Relaxed surfaces of Rb3CuSe2 (R-3c)

Miller indices refer to the conventional cell with roughly a = 9.4 Å, c = 18.3 Å. A slab's termination, or an adsorbate's site, needn't be the most stable one. Unless it was free, the lattice is the bulk crystal's, which may come from another functional.

A (10-10) slab (8 Cu, 24 Rb and 16 Se atoms), relaxed in r2SCAN+rVV10 with the first 24 atoms held:
48
Lattice="9.2662 0 0 0 17.9883 0 0 0 24.7206" pbc="T T F"
Rb 5.948 7.495 10.625
Rb 3.318 16.489 10.625
Rb 6.637 1.499 11.023
Se 0 3.756 11.023
Cu 0 5.996 11.023
Se 0 8.236 11.023
Rb 2.629 10.493 11.023
Se 0 12.75 11.023
Cu 0 14.99 11.023
Se 0 17.23 11.023
Rb 3.318 4.497 11.421
Rb 5.948 13.491 11.421
Rb 1.315 1.499 13.3
Rb 7.952 10.493 13.3
Cu 4.633 0 13.698
Se 4.633 2.24 13.698
Rb 7.262 4.497 13.698
Se 4.633 6.754 13.698
Cu 4.633 8.994 13.698
Se 4.633 11.234 13.698
Rb 2.004 13.491 13.698
Se 4.633 15.748 13.698
Rb 1.315 7.495 14.096
Rb 7.952 16.489 14.096
Rb 7.659 4.539 8.103
Rb 1.607 13.534 8.103
Rb 2.231 7.445 8.302
Rb 7.035 16.439 8.302
Se 4.702 0.749 8.454
Cu 4.646 2.978 8.464
Se 4.556 5.21 8.467
Se 4.564 9.743 8.454
Cu 4.62 11.972 8.464
Se 4.71 14.204 8.467
Rb 1.541 1.596 8.886
Rb 7.725 10.59 8.886
Rb 3.092 4.4 15.834
Rb 6.174 13.394 15.834
Se 0.077 0.786 16.254
Cu 9.254 3.018 16.257
Se 9.197 5.247 16.267
Se 9.19 9.781 16.254
Cu 0.013 12.012 16.257
Se 0.069 14.241 16.267
Rb 6.864 7.546 16.419
Rb 2.402 16.54 16.419
Rb 6.24 1.457 16.617
Rb 3.026 10.451 16.617
